Relaxed structures: Fm-3m Pt(111) on Fm-3m LaTe(100)

15 cells of Pt(111) on 5 of LaTe(100), with [31-4] along [01-3]; the film is strained by +3.9% and +0.0% in the plane and −2.4% along its normal. The learned potential PET-MAD placed the film on the substrate, for up to three pairs of terminations. DFT then relaxed up to 6 Å on each side of the interface, with the rest of the substrate held and the rest of the film rigid, and the same atoms of each slab alone.

The interface (La20Pt90Te20), relaxed in r2SCAN+rVV10:
130
Lattice="4.5725 9.1449 0 -9.1449 4.5725 0 0 0 38.4" pbc="T T F"
Te -9.13 4.565 7.332
Te -4.557 4.565 7.332
Te 0.015 4.565 7.332
Te -4.557 9.137 7.332
Te 0.015 9.137 7.332
La -2.271 2.28 7.745
La -6.843 6.853 7.745
La -2.271 6.853 7.745
La 2.302 6.853 7.745
La -2.271 11.425 7.745
La -4.565 4.566 10.665
La 0.008 4.566 10.665
La -4.565 9.139 10.665
La 0.008 9.139 10.665
La -4.565 13.711 10.665
Te -2.278 2.281 10.819
Te -6.85 6.853 10.819
Te -2.278 6.853 10.819
Te 2.295 6.853 10.819
Te -2.278 11.426 10.819
La -2.268 2.281 14.022
Te -9.127 4.563 14.036
Te -4.565 4.559 14.036
Te 0.016 4.57 14.017
La -2.281 6.839 13.99
La -6.854 6.851 14.003
La 2.304 6.86 13.974
Te -4.562 9.133 14.038
Te 0.015 9.132 14.035
La -2.265 11.41 13.989
Te 2.302 6.863 17.125
Te -2.245 2.28 17.225
Te -2.281 6.829 17.162
Te -6.889 6.879 17.189
Te -2.208 11.369 17.153
La 0.002 4.558 17.532
La -4.612 4.627 17.599
La -4.559 9.139 17.6
La 0.041 9.132 17.594
La -4.472 13.617 17.603
Pt 1.254 2.576 19.803
Pt -1.52 3.162 19.842
Pt -2.42 5.944 19.798
Pt 2.159 7.467 19.845
Pt -1.546 10.84 19.836
Pt -6.963 4.431 19.932
Pt -5.165 6.568 19.883
Pt -4.264 11.435 19.915
Pt 0.365 5.343 20.027
Pt -0.591 8.016 20.018
Pt -3.292 8.676 20.026
Pt -6.07 9.313 19.977
Pt 1.247 10.199 19.974
Pt -0.599 0.472 20.082
Pt -4.227 3.736 20.076
Pt -0.292 2.115 22.207
Pt -5.807 3.265 22.236
Pt 1.52 4.168 22.226
Pt -1.268 4.793 22.17
Pt -3.982 5.442 22.195
Pt -6.715 6.04 22.194
Pt -4.881 8.16 22.237
Pt 2.408 9.039 22.236
Pt -0.344 9.699 22.204
Pt -3.054 10.31 22.22
Pt -5.793 10.92 22.215
Pt -3.029 2.642 22.278
Pt 0.62 6.941 22.257
Pt -2.143 7.498 22.255
Pt -3.953 13.031 22.25
Pt -1.843 1.528 24.421
Pt -0.052 3.687 24.422
Pt -2.787 4.3 24.414
Pt -5.522 4.898 24.413
Pt -8.261 5.518 24.418
Pt 1.805 5.8 24.42
Pt -0.942 6.397 24.421
Pt -3.703 7.024 24.428
Pt -6.441 7.634 24.417
Pt 3.617 7.939 24.428
Pt 0.864 8.566 24.431
Pt -1.867 9.156 24.416
Pt -4.602 9.777 24.426
Pt -0.038 11.289 24.431
Pt -2.778 11.906 24.424
Pt -0.674 0.415 26.599
Pt 1.155 2.549 26.599
Pt -1.588 3.158 26.599
Pt -4.332 3.768 26.599
Pt -7.075 4.378 26.599
Pt 0.241 5.292 26.599
Pt -2.503 5.902 26.599
Pt -5.246 6.511 26.599
Pt 2.07 7.426 26.599
Pt -0.674 8.036 26.599
Pt -3.417 8.645 26.599
Pt -6.161 9.255 26.599
Pt 1.155 10.169 26.599
Pt -1.588 10.779 26.599
Pt -4.332 11.389 26.599
Pt -0.387 2.037 28.79
Pt -3.131 2.646 28.79
Pt -5.874 3.256 28.79
Pt 1.442 4.17 28.79
Pt -1.302 4.78 28.79
Pt -4.045 5.39 28.79
Pt -6.789 5.999 28.79
Pt 0.527 6.914 28.79
Pt -2.216 7.524 28.79
Pt -4.96 8.133 28.79
Pt 2.356 9.048 28.79
Pt -0.387 9.657 28.79
Pt -3.131 10.267 28.79
Pt -5.874 10.877 28.79
Pt -4.045 13.011 28.79
Pt -1.929 1.526 31.021
Pt -0.1 3.66 31.021
Pt -2.843 4.269 31.021
Pt -5.587 4.879 31.021
Pt -8.33 5.489 31.021
Pt 1.729 5.793 31.021
Pt -1.014 6.403 31.021
Pt -3.758 7.013 31.021
Pt -6.501 7.622 31.021
Pt 3.558 7.927 31.021
Pt 0.815 8.537 31.021
Pt -1.929 9.147 31.021
Pt -4.672 9.756 31.021
Pt -0.1 11.281 31.021
Pt -2.843 11.89 31.021

The strained slab of Fm-3m Pt(111) alone (Pt90), relaxed in r2SCAN+rVV10:
90
Lattice="4.5725 9.1449 0 -9.1449 4.5725 0 0 0 25.6" pbc="T T F"
Pt -0.549 0.459 7.31
Pt 1.281 2.591 7.31
Pt -1.463 3.202 7.31
Pt -4.207 3.813 7.309
Pt -6.951 4.421 7.309
Pt 0.367 5.336 7.31
Pt -2.376 5.945 7.31
Pt -5.12 6.552 7.31
Pt 2.196 7.469 7.31
Pt -0.548 8.08 7.31
Pt -3.292 8.688 7.31
Pt -6.035 9.298 7.31
Pt 1.28 10.215 7.31
Pt -1.463 10.823 7.31
Pt -4.206 11.431 7.31
Pt -0.303 2.062 9.542
Pt -3.046 2.673 9.542
Pt -5.79 3.282 9.543
Pt 1.527 4.196 9.542
Pt -1.216 4.806 9.543
Pt -3.96 5.416 9.543
Pt -6.704 6.024 9.542
Pt 0.612 6.94 9.542
Pt -2.131 7.55 9.542
Pt -4.875 8.158 9.542
Pt 2.44 9.074 9.542
Pt -0.303 9.684 9.542
Pt -3.046 10.293 9.542
Pt -5.79 10.902 9.542
Pt -3.962 13.036 9.542
Pt -1.858 1.543 11.72
Pt -0.028 3.676 11.72
Pt -2.772 4.286 11.72
Pt -5.516 4.896 11.721
Pt -8.259 5.505 11.72
Pt 1.8 5.81 11.72
Pt -0.943 6.42 11.72
Pt -3.686 7.03 11.72
Pt -6.43 7.639 11.72
Pt 3.629 7.944 11.72
Pt 0.885 8.554 11.72
Pt -1.858 9.164 11.72
Pt -4.602 9.773 11.72
Pt -0.029 11.298 11.72
Pt -2.773 11.907 11.72
Pt -0.668 0.415 13.895
Pt 1.161 2.549 13.895
Pt -1.583 3.159 13.895
Pt -4.326 3.768 13.895
Pt -7.07 4.378 13.895
Pt 0.246 5.293 13.895
Pt -2.497 5.902 13.895
Pt -5.241 6.512 13.895
Pt 2.075 7.426 13.895
Pt -0.668 8.036 13.895
Pt -3.412 8.646 13.895
Pt -6.155 9.255 13.895
Pt 1.161 10.17 13.895
Pt -1.583 10.78 13.895
Pt -4.326 11.389 13.895
Pt -0.382 2.037 16.087
Pt -3.126 2.647 16.087
Pt -5.869 3.256 16.087
Pt 1.447 4.171 16.087
Pt -1.297 4.78 16.087
Pt -4.04 5.39 16.087
Pt -6.784 6 16.087
Pt 0.532 6.914 16.087
Pt -2.211 7.524 16.087
Pt -4.955 8.133 16.087
Pt 2.361 9.048 16.087
Pt -0.382 9.658 16.087
Pt -3.126 10.267 16.087
Pt -5.869 10.877 16.087
Pt -4.04 13.011 16.087
Pt -1.924 1.526 18.318
Pt -0.095 3.66 18.318
Pt -2.838 4.27 18.318
Pt -5.582 4.879 18.318
Pt -8.325 5.489 18.318
Pt 1.734 5.794 18.318
Pt -1.009 6.404 18.318
Pt -3.753 7.013 18.318
Pt -6.496 7.623 18.318
Pt 3.563 7.928 18.318
Pt 0.82 8.537 18.318
Pt -1.924 9.147 18.318
Pt -4.667 9.757 18.318
Pt -0.095 11.281 18.318
Pt -2.838 11.89 18.318
